Relaxed point defects in Zn2Ge5N8 (P-42m)

Each is one defect in a periodic cell, named by the atoms that it adds and removes. Nearby atoms may have rearranged, and its site needn't be the most stable one. Unless it was free, the lattice is the bulk crystal's, which may come from another functional.

Zn in place of one Ge atom (Ge24N40Zn11, charge -1, atomic moments summing to 0.8 μB), loosely relaxed in r2SCAN:
75
Lattice="8.76 4.38 0 4.38 -8.76 0 4.38 0 -9.0143" pbc="T T T"
Ge 6.575 -2.2 -9.01
Ge 10.959 -2.195 -9.012
Ge 15.317 -2.158 -8.997
N 9.984 -7.66 -7.926
N 12.014 -5.526 -7.905
N 7.565 -5.448 -7.947
N 9.92 -3.255 -7.895
N 5.49 -3.218 -7.899
N 14.259 -3.246 -7.904
N 7.657 -1.169 -7.904
N 12.008 -1.129 -7.903
N 9.894 1.128 -7.907
N 11.981 3.256 -7.892
Ge 6.561 -4.375 -6.868
Ge 6.595 -0.032 -6.857
Ge 10.952 -0.001 -6.851
Zn 8.747 -6.571 -6.833
Ge 10.967 -4.389 -6.82
Ge 15.316 -4.366 -6.811
Ge 8.776 -2.218 -6.842
Ge 13.155 -2.173 -6.846
Ge 8.755 2.173 -6.848
Ge 13.126 2.209 -6.849
N 7.677 -3.304 -5.778
N 12.088 -3.273 -5.779
N 5.464 -1.085 -5.782
N 9.846 -1.083 -5.778
N 14.21 -1.055 -5.775
N 7.686 1.056 -5.784
N 12.05 1.088 -5.779
N 9.806 3.275 -5.777
N 7.588 -7.737 -5.709
N 9.94 -5.419 -5.718
Zn 6.561 -6.58 -4.52
Zn 8.78 -4.404 -4.54
Zn 13.139 -4.373 -4.508
Zn 6.565 -2.194 -4.516
Zn 10.962 -2.192 -4.507
Zn 4.366 0.014 -4.534
Zn 8.759 -0.009 -4.507
Zn 13.133 0.008 -4.509
Zn 6.586 2.193 -4.516
Zn 10.937 2.203 -4.508
N 7.684 -5.453 -3.252
N 5.473 1.07 -3.251
N 5.445 -7.682 -3.219
N 12.074 -5.451 -3.22
N 5.46 -3.304 -3.235
N 9.841 -3.302 -3.24
N 3.308 -1.092 -3.234
N 7.674 -1.082 -3.242
N 12.062 -1.074 -3.23
N 9.832 1.084 -3.234
Ge 4.375 -6.569 -2.155
Ge 8.775 -6.566 -2.199
Ge 6.577 -4.386 -2.176
Ge 10.954 -4.369 -2.162
Ge 4.382 -2.194 -2.166
Ge 8.755 -2.195 -2.18
Ge 2.202 0.003 -2.18
Ge 6.571 0 -2.17
Ge 10.939 -0.003 -2.167
Ge 8.763 2.198 -2.156
N 3.274 1.136 -1.152
N 5.527 -5.519 -1.121
N 9.895 -5.514 -1.127
N 3.241 -3.252 -1.123
N 7.625 -3.248 -1.124
N 11.993 -3.229 -1.102
N 1.15 -1.127 -1.11
N 5.522 -1.142 -1.118
N 9.872 -1.137 -1.138
N 7.622 1.14 -1.116
Ge 6.597 -6.581 -0.022
Ge 6.565 2.197 0.001

Ge in place of one N atom (Ge26N39Zn10, charge +1), loosely relaxed in r2SCAN:
75
Lattice="8.76 4.38 0 4.38 -8.76 0 4.38 0 -9.0143" pbc="T T T"
Ge 6.628 -2.221 -8.97
Ge 15.296 -2.114 -8.959
Ge 10.992 2.227 -9.011
Ge 9.279 -8.231 -8.516
N 11.918 -5.637 -7.945
N 7.536 -5.409 -7.856
N 9.927 -3.277 -7.916
N 5.492 -3.204 -7.867
N 14.263 -3.231 -7.883
N 7.732 -1.223 -7.881
N 12.014 -1.131 -7.901
N 9.963 1.176 -7.907
N 12.103 3.375 -7.89
Ge 10.938 -4.446 -6.893
Ge 6.571 -0.153 -6.861
Ge 10.962 -0.003 -6.854
Ge 8.726 2.14 -6.902
Ge 8.605 -6.581 -6.841
Ge 6.521 -4.33 -6.775
Ge 15.273 -4.346 -6.773
Ge 8.823 -2.25 -6.819
Ge 4.397 -2.186 -6.761
Ge 13.114 -2.188 -6.827
N 9.828 -5.531 -5.825
N 12.043 -3.351 -5.805
N 9.865 -1.075 -5.772
N 7.653 1.031 -5.839
N 12.03 1.099 -5.773
N 9.789 3.265 -5.81
N 7.573 -7.673 -5.655
N 7.711 -3.308 -5.734
N 5.48 -1.149 -5.661
N 14.17 -1.064 -5.742
Zn 8.822 -4.404 -4.522
Zn 13.139 -4.373 -4.511
Zn 4.358 -4.34 -4.486
Zn 6.63 -2.197 -4.451
Zn 10.97 -2.201 -4.53
Zn 4.398 0.021 -4.493
Zn 8.754 0.005 -4.526
Zn 6.598 2.169 -4.549
Zn 10.925 2.209 -4.511
Zn 6.529 -6.513 -4.444
N 5.525 1.09 -3.251
N 5.434 -7.677 -3.207
N 7.726 -5.425 -3.246
N 12.08 -5.445 -3.222
N 5.464 -3.275 -3.243
N 9.901 -3.297 -3.217
N 3.292 -1.087 -3.241
N 7.729 -1.06 -3.214
N 12.036 -1.072 -3.24
N 9.828 1.117 -3.225
Ge 4.406 -6.487 -2.185
Ge 8.838 -6.528 -2.209
Ge 10.994 -4.358 -2.151
Ge 6.618 -4.322 -2.203
Ge 4.4 -2.17 -2.171
Ge 8.792 -2.184 -2.165
Ge 2.255 0.044 -2.2
Ge 6.605 0.012 -2.156
Ge 10.944 0.021 -2.177
Ge 8.77 2.214 -2.154
N 5.537 -5.411 -1.195
N 3.354 1.158 -1.205
N 9.942 -5.474 -1.1
N 3.23 -3.221 -1.146
N 7.666 -3.229 -1.116
N 5.54 -1.126 -1.118
N 9.918 -1.128 -1.128
N 7.662 1.161 -1.091
N 12.105 -3.225 -0.994
N 1.14 -1.037 -1.013
Ge 6.542 -6.607 -0.172
Ge 6.587 -2.194 -0.004

Ge in place of one N atom (Ge26N39Zn10, charge +3), loosely relaxed in r2SCAN:
75
Lattice="8.76 4.38 0 4.38 -8.76 0 4.38 0 -9.0143" pbc="T T T"
Ge 10.803 -6.369 -8.968
Ge 6.643 -2.292 -8.981
Ge 10.964 -2.184 -9.013
Ge 15.324 -2.109 -8.968
Ge 4.677 0.03 -8.736
N 12.013 -5.475 -7.903
N 7.587 -5.371 -7.922
N 9.945 -3.266 -7.889
N 5.5 -3.245 -7.869
N 14.28 -3.209 -7.901
N 7.713 -1.236 -7.909
N 12.015 -1.117 -7.898
N 9.938 1.155 -7.88
N 12.068 3.29 -7.913
Ge 8.822 -6.364 -6.956
Ge 6.573 -0.205 -6.874
Ge 8.742 2.181 -6.892
Ge 6.562 -4.342 -6.774
Ge 11.022 -4.326 -6.808
Ge 15.298 -4.312 -6.809
Ge 8.825 -2.247 -6.811
Ge 13.148 -2.145 -6.834
Ge 10.951 -0.019 -6.836
Ge 13.159 2.125 -6.746
N 7.786 -7.62 -5.888
N 7.573 1.062 -5.895
N 9.899 -5.414 -5.767
N 9.839 -1.071 -5.76
N 9.846 3.298 -5.807
N 7.718 -3.305 -5.728
N 12.112 -3.262 -5.748
N 5.455 -1.137 -5.692
N 14.234 -1.072 -5.744
N 12.03 1.072 -5.75
Zn 8.713 0.012 -4.552
Zn 6.634 -6.542 -4.521
Zn 4.386 -4.378 -4.487
Zn 8.804 -4.385 -4.467
Zn 13.162 -4.372 -4.501
Zn 6.625 -2.197 -4.457
Zn 10.958 -2.185 -4.51
Zn 4.388 0.06 -4.512
Zn 6.539 2.16 -4.506
Zn 10.946 2.222 -4.499
N 5.454 -3.268 -3.257
N 9.832 1.096 -3.26
N 5.488 -7.668 -3.241
N 12.076 -5.461 -3.235
N 7.705 -5.447 -3.216
N 9.908 -3.297 -3.185
N 7.712 -1.054 -3.222
N 12.052 -1.099 -3.24
N 3.295 -1.041 -3.226
N 5.435 1.099 -3.176
Ge 4.44 -6.5 -2.216
Ge 10.96 -4.416 -2.157
Ge 6.593 -4.315 -2.206
Ge 4.398 -2.162 -2.18
Ge 8.778 -2.182 -2.156
Ge 6.565 -0.012 -2.158
Ge 10.954 0.002 -2.203
Ge 2.25 0.067 -2.176
Ge 8.736 2.145 -2.204
Ge 8.733 -6.543 -2.096
N 5.47 -5.375 -1.18
N 3.229 -3.229 -1.183
N 9.914 -5.499 -1.065
N 7.646 -3.227 -1.118
N 1.119 -1.11 -1.061
N 5.51 -1.126 -1.099
N 9.947 -1.148 -1.142
N 7.653 1.115 -1.102
N 12.175 -3.3 -0.96
N 3.145 1.21 -1.007
Ge 6.57 2.148 -0.016

Ge in place of one N atom (Ge26N39Zn10, charge +5), loosely relaxed in r2SCAN:
75
Lattice="8.76 4.38 0 4.38 -8.76 0 4.38 0 -9.0143" pbc="T T T"
Ge 10.894 -6.503 -8.998
Ge 11.034 -2.24 -8.994
N 7.661 -1.089 -7.976
N 9.854 1.088 -7.978
N 9.875 -7.623 -7.937
N 7.625 -5.506 -7.95
N 12.017 -5.491 -7.934
N 9.898 -3.253 -7.941
N 14.281 -3.259 -7.931
N 5.531 -3.213 -7.901
N 12.042 -1.127 -7.924
N 11.987 3.226 -7.901
Ge 8.732 -6.546 -6.884
Ge 6.571 -4.398 -6.885
Ge 10.959 -4.36 -6.859
Ge 15.335 -4.36 -6.871
Ge 13.175 -2.204 -6.858
Ge 13.141 2.19 -6.866
Ge 8.808 -2.26 -6.814
Ge 11.032 -0.054 -6.802
Ge 6.501 0.056 -6.823
Ge 8.736 2.267 -6.824
N 7.703 -7.675 -5.789
N 9.821 -5.445 -5.819
N 7.662 -3.292 -5.822
N 12.066 -3.294 -5.8
N 5.473 -1.073 -5.792
N 9.833 -1.074 -5.809
N 14.227 -1.071 -5.805
N 7.69 1.079 -5.809
N 12.062 1.096 -5.8
N 9.865 3.295 -5.801
Zn 6.548 -6.572 -4.552
Zn 11.033 -6.441 -4.647
Zn 4.363 -0.005 -4.551
Zn 8.742 -4.37 -4.538
Zn 13.131 -4.375 -4.533
Zn 6.58 -2.203 -4.539
Zn 10.965 -2.194 -4.518
Zn 8.772 -0.004 -4.53
Zn 13.153 -0.018 -4.531
Zn 10.957 2.187 -4.529
N 5.461 -7.684 -3.261
N 7.681 -5.498 -3.275
N 12.012 -5.484 -3.27
N 5.491 -3.304 -3.26
N 9.805 -3.279 -3.278
N 7.643 -1.064 -3.275
N 12.074 -1.082 -3.267
N 9.856 1.08 -3.276
N 3.362 -1.041 -3.248
Ge 8.821 -6.56 -2.283
Ge 2.122 -0.046 -2.252
Ge 6.568 0.068 -2.287
Ge 4.362 -6.579 -2.194
Ge 6.59 -4.393 -2.192
Ge 10.931 -4.335 -2.217
Ge 4.353 -2.278 -2.243
Ge 8.762 -2.157 -2.191
Ge 10.946 -0.032 -2.21
Ge 8.759 2.176 -2.238
N 5.544 -5.543 -1.176
N 9.876 -5.521 -1.167
N 7.613 -3.218 -1.172
N 7.606 1.127 -1.167
N 9.868 3.238 -1.153
N 3.249 -3.27 -1.144
N 12.001 -3.261 -1.144
N 5.466 -1.096 -1.086
N 9.882 -1.118 -1.134
N 3.29 1.076 -1.09
Ge 2.127 -2.259 -0.083
Ge 6.627 2.26 -0.071
Ge 10.945 -2.192 -0.036
Ge 4.38 -0.007 -0.024

Ge in place of one N atom (Ge26N39Zn10, charge +7), loosely relaxed in r2SCAN:
75
Lattice="8.76 4.38 0 4.38 -8.76 0 4.38 0 -9.0143" pbc="T T T"
Ge 10.792 -6.484 -8.941
Ge 11.036 -2.33 -8.93
N 7.625 -5.505 -7.954
N 14.257 -3.27 -7.967
N 7.671 -1.078 -7.996
N 9.863 1.092 -7.983
N 9.824 -7.648 -7.919
N 11.992 -5.5 -7.936
N 9.862 -3.306 -7.923
N 5.529 -3.222 -7.94
N 12.032 -1.139 -7.944
N 12.002 3.242 -7.911
Ge 8.702 -6.55 -6.867
Ge 6.566 -4.392 -6.902
Ge 15.312 -4.356 -6.897
Ge 13.182 -2.204 -6.869
Ge 13.151 2.177 -6.893
Ge 10.952 -4.373 -6.828
Ge 8.797 -2.258 -6.813
Ge 11.033 -0.067 -6.799
Ge 6.502 0.054 -6.831
Ge 8.731 2.262 -6.828
N 7.647 -7.658 -5.8
N 9.81 -5.471 -5.8
N 7.65 -3.288 -5.825
N 12.071 -3.292 -5.807
N 5.489 -1.094 -5.817
N 9.836 -1.085 -5.813
N 14.218 -1.058 -5.822
N 7.7 1.061 -5.818
N 12.057 1.103 -5.821
N 9.865 3.291 -5.817
Zn 11.097 -6.409 -4.696
Zn 4.247 -0.114 -4.7
Zn 6.518 -6.556 -4.564
Zn 8.734 -4.373 -4.562
Zn 13.16 -4.36 -4.556
Zn 6.574 -2.198 -4.55
Zn 13.127 -0.016 -4.556
Zn 10.974 -2.195 -4.532
Zn 8.795 0.001 -4.537
Zn 10.956 2.187 -4.548
N 5.457 -7.657 -3.272
N 12.051 -5.505 -3.294
N 7.6 -5.411 -3.27
N 9.854 -3.357 -3.305
N 5.434 -3.248 -3.297
N 7.737 -1.147 -3.266
N 12.068 -1.08 -3.279
N 9.878 1.079 -3.285
N 3.385 -0.961 -3.235
Ge 11.016 -4.349 -2.253
Ge 4.326 -2.236 -2.26
Ge 2.12 0.006 -2.258
Ge 8.817 2.206 -2.273
Ge 6.455 -4.323 -2.198
Ge 8.848 -2.288 -2.187
Ge 13.106 -2.194 -2.207
Ge 10.954 -0.038 -2.213
Ge 8.539 -6.208 -1.978
Ge 6.955 -0.235 -1.948
N 5.502 -5.533 -1.172
N 9.96 -5.528 -1.187
N 3.255 -3.253 -1.159
N 7.588 -3.251 -1.181
N 1.129 -1.114 -1.166
N 9.883 -1.148 -1.15
N 7.638 1.195 -1.174
N 12.018 -3.267 -1.145
N 5.499 -1.1 -1.06
N 3.275 1.128 -1.061
Ge 2.136 -2.246 -0.093
Ge 10.956 -2.199 -0.033
Ge 4.39 0.014 -0.023
Ge 6.637 2.249 -0.027

Ge in place of one N atom (Ge26N39Zn10, charge -1), loosely relaxed in r2SCAN:
75
Lattice="8.76 4.38 0 4.38 -8.76 0 4.38 0 -9.0143" pbc="T T T"
Ge 6.602 -2.22 -8.997
Ge 15.291 -2.129 -8.987
Ge 9.314 -8.197 -8.476
N 12.034 -5.521 -7.915
N 7.547 -5.444 -7.864
N 9.928 -3.278 -7.903
N 5.476 -3.222 -7.896
N 14.257 -3.226 -7.891
N 7.68 -1.216 -7.879
N 11.99 -1.139 -7.902
N 9.858 1.098 -7.906
N 11.902 3.193 -7.846
Ge 10.973 -4.412 -6.855
Ge 6.568 -0.026 -6.866
Ge 10.926 -0.016 -6.851
Ge 8.731 -6.559 -6.849
Ge 15.28 -4.359 -6.797
Ge 6.517 -4.347 -6.817
Ge 8.783 -2.25 -6.841
Ge 13.122 -2.181 -6.835
Ge 8.738 2.164 -6.846
Ge 13.118 2.189 -6.811
N 9.854 -5.436 -5.761
N 7.672 -3.309 -5.763
N 12.063 -3.305 -5.776
N 9.844 -1.111 -5.779
N 14.173 -1.058 -5.759
N 7.708 1.052 -5.758
N 12.02 1.068 -5.779
N 9.803 3.287 -5.767
N 7.591 -7.658 -5.705
N 5.457 -1.144 -5.721
Zn 6.526 -6.54 -4.483
Zn 8.771 -4.375 -4.525
Zn 13.128 -4.377 -4.496
Zn 6.576 -2.192 -4.497
Zn 10.958 -2.193 -4.511
Zn 4.376 0.005 -4.54
Zn 8.763 -0.027 -4.517
Zn 13.113 0.031 -4.499
Zn 6.577 2.176 -4.542
Zn 10.925 2.193 -4.509
N 7.692 -5.436 -3.269
N 5.457 -3.288 -3.251
N 3.305 -1.09 -3.257
N 5.482 1.073 -3.275
N 5.434 -7.682 -3.215
N 12.052 -5.455 -3.226
N 9.829 -3.285 -3.247
N 7.684 -1.077 -3.235
N 12.048 -1.069 -3.244
N 9.829 1.062 -3.249
Ge 8.779 -6.559 -2.229
Ge 4.394 -6.52 -2.171
Ge 6.589 -4.354 -2.201
Ge 10.929 -4.368 -2.184
Ge 4.38 -2.192 -2.181
Ge 8.762 -2.176 -2.174
Ge 2.227 0.014 -2.195
Ge 6.561 -0.004 -2.184
Ge 10.943 0.005 -2.177
Ge 8.745 2.167 -2.187
N 5.551 -5.458 -1.172
N 11.931 -3.172 -1.158
N 1.19 -1.205 -1.182
N 3.305 1.156 -1.195
N 9.888 -5.513 -1.138
N 3.253 -3.262 -1.13
N 7.639 -3.235 -1.13
N 5.519 -1.147 -1.127
N 9.873 -1.105 -1.122
N 7.601 1.136 -1.119
Ge 6.565 -6.596 -0.03
Ge 6.572 -2.205 -0.007
Ge 6.516 2.166 -0.003

Ge in place of one N atom (Ge26N39Zn10, charge +2, atomic moments summing to 0.7 μB), loosely relaxed in r2SCAN:
75
Lattice="8.76 4.38 0 4.38 -8.76 0 4.38 0 -9.0143" pbc="T T T"
Ge 6.648 -2.231 -8.966
Ge 15.298 -2.121 -8.972
Ge 9.231 -8.399 -8.602
N 11.913 -5.624 -7.93
N 7.558 -5.414 -7.881
N 9.925 -3.272 -7.912
N 5.503 -3.21 -7.869
N 14.267 -3.228 -7.89
N 7.734 -1.217 -7.88
N 12.015 -1.128 -7.903
N 9.968 1.181 -7.901
N 12.119 3.379 -7.901
Ge 10.952 -4.414 -6.88
Ge 10.962 -0.005 -6.851
Ge 8.727 2.137 -6.898
Ge 8.637 -6.515 -6.837
Ge 6.536 -4.332 -6.779
Ge 15.271 -4.345 -6.789
Ge 4.405 -2.203 -6.751
Ge 8.828 -2.241 -6.812
Ge 13.12 -2.179 -6.833
Ge 6.567 -0.174 -6.846
N 9.845 -5.511 -5.817
N 12.056 -3.334 -5.798
N 9.862 -1.067 -5.766
N 7.635 1.037 -5.84
N 12.031 1.095 -5.771
N 9.799 3.27 -5.815
N 7.628 -7.672 -5.713
N 7.719 -3.313 -5.734
N 14.191 -1.067 -5.748
N 5.477 -1.158 -5.65
Zn 6.554 -6.513 -4.465
Zn 8.814 -4.397 -4.502
Zn 13.141 -4.374 -4.515
Zn 4.366 -4.346 -4.491
Zn 10.965 -2.195 -4.528
Zn 4.404 0.021 -4.487
Zn 8.747 0.011 -4.525
Zn 6.589 2.165 -4.529
Zn 10.928 2.21 -4.512
Zn 6.636 -2.202 -4.444
N 5.449 -7.672 -3.227
N 7.722 -5.435 -3.236
N 12.079 -5.444 -3.225
N 5.462 -3.277 -3.245
N 9.898 -3.295 -3.215
N 3.291 -1.079 -3.239
N 7.727 -1.056 -3.212
N 12.035 -1.073 -3.246
N 5.502 1.094 -3.225
N 9.829 1.126 -3.223
Ge 4.403 -6.493 -2.205
Ge 8.816 -6.53 -2.174
Ge 10.979 -4.37 -2.157
Ge 6.611 -4.321 -2.203
Ge 4.403 -2.167 -2.173
Ge 8.786 -2.184 -2.162
Ge 6.6 0.009 -2.151
Ge 10.943 0.02 -2.181
Ge 2.259 0.054 -2.208
Ge 8.758 2.207 -2.162
N 5.506 -5.404 -1.195
N 3.227 -3.216 -1.157
N 3.303 1.165 -1.155
N 9.934 -5.475 -1.087
N 7.659 -3.232 -1.114
N 5.533 -1.123 -1.113
N 9.923 -1.133 -1.132
N 7.667 1.156 -1.087
N 12.111 -3.248 -0.999
N 1.143 -1.025 -1.004
Ge 6.505 -6.549 -0.14
Ge 6.585 -2.191 -0.003
Ge 6.609 2.217 -0.002

Ge in place of one N atom (Ge26N39Zn10, charge +4, atomic moments summing to 0.7 μB), loosely relaxed in r2SCAN:
75
Lattice="8.76 4.38 0 4.38 -8.76 0 4.38 0 -9.0143" pbc="T T T"
Ge 10.902 -6.502 -9.006
Ge 11.025 -2.225 -8.998
N 7.665 -1.079 -7.983
N 9.849 1.087 -7.98
N 9.88 -7.615 -7.929
N 7.63 -5.509 -7.937
N 12.013 -5.494 -7.923
N 9.905 -3.254 -7.933
N 14.29 -3.264 -7.921
N 5.529 -3.201 -7.894
N 12.045 -1.125 -7.923
N 11.966 3.208 -7.915
Ge 8.734 -6.551 -6.867
Ge 6.57 -4.393 -6.887
Ge 15.343 -4.37 -6.862
Ge 13.173 -2.206 -6.86
Ge 13.133 2.206 -6.862
Ge 10.955 -4.368 -6.847
Ge 8.81 -2.253 -6.822
Ge 11.033 -0.047 -6.81
Ge 6.502 0.056 -6.818
Ge 8.73 2.261 -6.814
N 7.708 -7.686 -5.774
N 9.825 -5.451 -5.802
N 7.662 -3.284 -5.832
N 12.07 -3.297 -5.799
N 5.461 -1.057 -5.781
N 9.846 -1.077 -5.815
N 14.217 -1.062 -5.812
N 7.688 1.074 -5.796
N 12.058 1.101 -5.8
N 9.863 3.29 -5.798
Zn 6.545 -6.557 -4.554
Zn 10.97 -6.509 -4.582
Zn 8.738 -4.357 -4.537
Zn 13.128 -4.384 -4.529
Zn 6.581 -2.199 -4.536
Zn 10.969 -2.2 -4.514
Zn 8.785 -0.016 -4.529
Zn 13.148 -0.009 -4.527
Zn 4.448 0.09 -4.458
Zn 10.965 2.201 -4.519
N 5.455 -7.677 -3.266
N 12.029 -5.504 -3.277
N 7.592 -5.399 -3.293
N 5.45 -3.267 -3.257
N 9.847 -3.314 -3.273
N 7.741 -1.154 -3.287
N 12.075 -1.082 -3.263
N 3.349 -1.015 -3.253
N 9.869 1.074 -3.275
Ge 8.794 -6.517 -2.422
Ge 6.608 0.02 -2.4
Ge 4.362 -6.581 -2.191
Ge 6.543 -4.353 -2.185
Ge 10.954 -4.368 -2.209
Ge 4.328 -2.243 -2.235
Ge 8.8 -2.207 -2.18
Ge 2.116 -0.03 -2.246
Ge 10.946 -0.038 -2.201
Ge 8.759 2.155 -2.233
N 5.526 -5.537 -1.163
N 9.86 -5.532 -1.193
N 7.605 -3.222 -1.156
N 7.607 1.093 -1.185
N 9.862 3.237 -1.156
N 3.238 -3.263 -1.138
N 12.015 -3.272 -1.136
N 5.464 -1.103 -1.084
N 9.901 -1.14 -1.121
N 3.277 1.091 -1.1
Ge 2.121 -2.247 -0.078
Ge 4.381 0.008 -0.05
Ge 6.612 2.238 -0.111
Ge 10.964 -2.206 -0.024

Ge in place of one Zn atom (Ge26N40Zn9, charge +2), relaxed in r2SCAN:
75
Lattice="8.76 4.38 0 4.38 -8.76 0 4.38 0 -9.0143" pbc="T T T"
Ge 10.948 -6.574 -9.013
Ge 10.95 -2.187 -9.011
Ge 15.344 -2.202 -9.012
N 9.887 -7.637 -7.886
N 7.621 -5.537 -7.868
N 12.001 -5.524 -7.899
N 5.525 -3.212 -7.878
N 9.884 -3.241 -7.907
N 14.307 -3.246 -7.869
N 7.599 -1.131 -7.863
N 12.011 -1.132 -7.906
N 9.897 1.132 -7.897
N 12.01 3.243 -7.899
Ge 10.954 -4.367 -6.859
Ge 8.761 2.188 -6.853
Ge 8.79 -6.542 -6.847
Ge 6.571 -4.376 -6.839
Ge 15.313 -4.412 -6.847
Ge 8.766 -2.188 -6.839
Ge 13.137 -2.191 -6.848
Ge 6.592 0.028 -6.838
Ge 10.947 -0.013 -6.85
Ge 13.112 2.165 -6.848
N 9.842 -5.442 -5.774
N 7.673 -3.291 -5.779
N 12.059 -3.297 -5.786
N 9.842 -1.08 -5.775
N 14.224 -1.082 -5.785
N 7.687 1.085 -5.764
N 12.062 1.065 -5.773
N 9.837 3.292 -5.769
N 7.729 -7.726 -5.694
N 5.412 -1.035 -5.688
Zn 6.527 -6.526 -4.49
Zn 10.985 -6.522 -4.531
Zn 8.761 -4.358 -4.505
Zn 13.124 -4.373 -4.516
Zn 6.61 -2.228 -4.478
Zn 10.953 -2.189 -4.504
Ge 4.376 -0.001 -4.507
Zn 8.772 -0.007 -4.505
Zn 13.139 -0.019 -4.505
Zn 10.914 2.141 -4.529
N 5.447 -7.674 -3.25
N 3.346 -1.035 -3.323
N 5.413 1.031 -3.325
N 7.677 -5.451 -3.243
N 12.056 -5.461 -3.241
N 5.461 -3.311 -3.238
N 9.841 -3.297 -3.231
N 7.696 -1.084 -3.236
N 12.06 -1.077 -3.229
N 9.847 1.079 -3.233
Ge 4.369 -6.568 -2.163
Ge 8.731 -6.551 -2.168
Ge 6.571 -4.381 -2.152
Ge 10.952 -4.375 -2.175
Ge 4.407 -2.21 -2.163
Ge 8.775 -2.193 -2.151
Ge 2.164 0.031 -2.177
Ge 6.594 -0.03 -2.167
Ge 10.951 -0.004 -2.163
Ge 8.76 2.193 -2.186
N 1.154 -1.133 -1.151
N 5.514 -5.524 -1.112
N 9.899 -5.544 -1.148
N 12.012 -3.26 -1.111
N 3.237 -3.21 -1.134
N 7.625 -3.242 -1.109
N 5.505 -1.123 -1.123
N 9.904 -1.131 -1.095
N 3.248 1.122 -1.125
N 7.605 1.142 -1.149
Ge 2.19 -2.165 0
Ge 6.561 2.178 -0.005

One interstitial Zn atom (Ge50N80Zn21, charge +2), relaxed in r2SCAN:
151
Lattice="4.38 8.76 -9.0143 4.38 8.76 9.0143 8.76 -4.38 -9.0143" pbc="T T T"
N 12.067 5.454 -14.793
Zn 10.946 2.191 -13.503
Zn 10.948 6.577 -13.51
N 9.831 1.076 -12.25
N 9.845 5.452 -12.253
N 12.061 3.3 -12.247
N 12.065 7.681 -12.249
Ge 8.761 2.189 -11.175
Ge 10.954 4.377 -11.175
Ge 8.779 6.565 -11.187
Ge 13.139 6.569 -11.177
Ge 15.321 8.746 -11.192
Ge 10.952 8.757 -11.181
N 7.625 5.516 -10.15
N 9.898 -1.127 -10.132
N 9.895 3.243 -10.128
N 12.005 5.515 -10.13
N 9.896 7.624 -10.13
N 14.276 7.625 -10.128
N 12.004 9.894 -10.129
Ge 6.57 2.19 -9.013
Ge 10.953 2.193 -9.013
Ge 6.616 6.524 -8.994
Ge 10.953 6.568 -9.014
Ge 15.285 10.905 -9.034
N 7.623 -1.127 -7.894
N 9.897 1.135 -7.898
N 7.627 3.244 -7.898
N 12.006 3.245 -7.898
N 5.518 5.507 -7.895
N 9.896 5.515 -7.9
N 7.633 7.622 -7.896
N 12.003 7.625 -7.899
N 5.528 9.908 -7.893
N 9.894 9.895 -7.901
N 14.277 9.896 -7.878
N 12.007 12.005 -7.901
N 16.373 11.992 -7.893
Ge 10.952 4.378 -6.85
Ge 13.137 6.566 -6.853
Ge 10.949 8.759 -6.852
Ge 8.743 -2.143 -6.801
Ge 6.563 0.016 -6.834
Ge 10.956 0.018 -6.84
Ge 8.764 2.192 -6.847
Ge 6.578 4.364 -6.834
Ge 4.398 6.523 -6.801
Ge 8.775 6.561 -6.837
Ge 6.616 8.742 -6.803
Ge 13.123 10.946 -6.843
Ge 8.778 10.954 -6.843
Ge 15.285 13.159 -6.803
N 5.463 -1.083 -5.777
N 9.854 -1.074 -5.77
N 7.686 1.081 -5.777
N 5.455 3.299 -5.777
N 9.84 3.305 -5.779
N 3.287 5.454 -5.771
N 7.678 5.462 -5.777
N 12.06 5.459 -5.78
N 5.455 7.686 -5.779
N 9.835 7.689 -5.778
N 14.212 7.675 -5.775
N 12.055 9.835 -5.777
N 7.686 9.853 -5.774
N 14.215 12.047 -5.774
N 9.846 12.064 -5.777
Zn 4.388 0.004 -4.513
Zn 8.757 0.007 -4.5
Zn 6.571 2.191 -4.507
Zn 10.943 2.187 -4.517
Zn 4.384 4.373 -4.5
Zn 8.754 4.376 -4.513
Zn 6.574 6.563 -4.496
Zn 10.951 6.574 -4.525
Zn 4.381 8.76 -4.49
Zn 8.765 8.762 -4.499
Zn 13.139 8.765 -4.515
Zn 6.575 10.949 -4.489
Zn 10.951 10.95 -4.507
Zn 8.763 13.136 -4.515
Zn 13.137 13.138 -4.499
N 3.307 -1.093 -3.243
N 5.462 1.075 -3.237
N 9.843 1.083 -3.236
N 3.298 3.298 -3.236
N 7.679 3.306 -3.237
N 12.067 3.307 -3.235
N 5.456 5.46 -3.234
N 9.835 5.474 -3.243
N 7.676 7.689 -3.239
N 12.048 7.686 -3.24
N 5.46 9.841 -3.233
N 9.836 9.845 -3.236
N 7.69 12.065 -3.236
N 12.065 12.055 -3.236
N 9.853 14.215 -3.24
Ge 2.237 0.018 -2.213
Ge 4.396 2.198 -2.179
Ge 8.745 2.183 -2.179
Ge 2.2 4.395 -2.178
Ge 6.569 4.384 -2.166
Ge 10.904 4.363 -2.213
Ge 4.382 6.572 -2.163
Ge 8.742 6.576 -2.173
Ge 13.159 6.616 -2.211
Ge 6.567 8.764 -2.161
Ge 10.947 8.778 -2.171
Ge 8.759 10.951 -2.161
Ge 10.954 13.123 -2.171
Ge 8.742 15.285 -2.211
N 3.254 1.138 -1.119
N 5.517 3.247 -1.115
N 9.887 3.243 -1.119
N 3.246 5.515 -1.114
N 7.626 5.517 -1.116
N 11.993 5.528 -1.121
N 5.516 7.625 -1.115
N 9.896 7.624 -1.136
N 7.626 9.898 -1.114
N 12.005 9.894 -1.112
N 9.896 12.007 -1.112
N 7.623 14.267 -1.118
N 9.909 16.373 -1.121
Zn 0 0 0
Ge 2.236 2.236 -0.02
Ge 6.57 2.19 -0.001
Ge 6.568 6.572 0
Ge 10.906 6.617 0.02
Ge 6.569 10.948 0.001
N 3.244 3.244 1.137
N 5.518 5.515 1.115
N 9.888 5.518 1.118
N 7.625 7.625 1.115
N 5.516 9.895 1.116
N 9.894 9.896 1.116
N 7.624 12.005 1.117
Ge 6.572 4.381 2.163
Ge 4.384 6.574 2.162
Ge 8.746 6.579 2.178
Ge 6.569 8.762 2.164
Ge 8.757 10.948 2.167
Ge 6.565 13.122 2.174
N 3.309 5.465 3.24
N 7.686 5.451 3.237
N 5.461 7.681 3.234
N 7.681 9.836 3.236
Zn 6.57 6.566 4.49
Zn 4.381 8.76 4.491
Zn 6.578 10.953 4.497
N 5.455 9.834 5.78
